Relaxed point defects in Hf5N2 (C2/c)

Each is one defect in a periodic cell, named by the atoms that it adds and removes. Nearby atoms may have rearranged, and its site needn't be the most stable one. Unless it was free, the lattice is the bulk crystal's, which may come from another functional.

One interstitial Fe atom (FeHf50N20, net moment 1.4 μB), relaxed in r2SCAN with the lattice free:
71
Lattice="-8.5937 2.767 5.8609 7.1073 8.3005 0.0557 -12.7259 -0.002 -6.0233" pbc="T T T"
N -8.067 4.126 -4.844
Hf -6.004 8.744 -4.506
N -11.066 1.351 -4.236
Hf -9.092 2.404 -3.898
Hf -9.007 7.869 -3.836
Hf -11.997 3.173 -3.306
Hf -4.851 5.913 -3.205
Hf -0.936 8.061 -2.973
Hf -14.987 2.351 -2.896
Hf -7.866 5.134 -2.849
Hf -3.692 3.168 -2.182
Hf -10.795 5.924 -2.22
Hf -3.759 8.738 -2.175
N -15.908 4.167 -1.959
N -8.842 1.456 -1.901
N -1.711 4.103 -1.849
N -8.794 6.906 -1.849
Hf -6.754 2.334 -1.554
Hf -13.851 5.063 -1.626
Hf 0.366 4.718 -1.515
Fe 0.364 6.958 -1.495
Hf -6.741 7.807 -1.526
N -11.81 4.154 -1.292
N -11.788 9.682 -1.273
N -4.667 1.449 -1.209
N -4.662 6.922 -1.224
Hf -16.886 5.937 -0.999
Hf -2.646 0.407 -0.873
Hf -9.825 3.174 -0.916
Hf -2.628 5.95 -0.915
Hf -9.789 8.689 -0.925
Hf -12.752 2.368 -0.299
Hf -5.582 5.127 -0.265
Hf -12.724 7.878 -0.301
Hf -15.744 3.162 0
Hf 1.643 8.069 -0.013
Hf -15.739 8.677 0.039
Hf -8.621 5.899 0.138
Hf -1.486 8.668 0.102
Hf -1.529 3.123 0.198
Hf -11.557 5.092 0.72
Hf -11.594 10.619 0.696
Hf -4.396 2.392 0.798
Hf 2.682 5.103 0.841
Hf -4.445 7.874 0.777
N -9.579 9.65 1.049
N -2.429 1.329 1.141
N -9.556 4.085 1.075
N -2.425 6.9 1.094
Hf -7.475 3.186 1.383
Hf -14.611 5.972 1.353
Hf -0.353 6.044 1.406
Hf -7.517 8.796 1.456
N -5.404 4.115 1.724
N -12.535 6.862 1.669
N 1.71 6.881 1.823
N -5.457 9.652 1.754
Hf -10.568 2.317 2.034
Hf -10.554 7.842 2.002
Hf -3.384 5.111 2.064
Hf -6.324 5.877 2.65
Hf -13.503 3.121 2.712
Hf 0.764 8.683 2.815
Hf -9.398 5.041 3.051
Hf -2.257 7.899 3.093
Hf -5.177 3.166 3.723
Hf -5.237 8.703 3.759
N -3.212 9.668 4.083
Hf -1.133 10.578 4.412
N -6.149 6.873 4.696
Hf -7.055 5.06 5.657
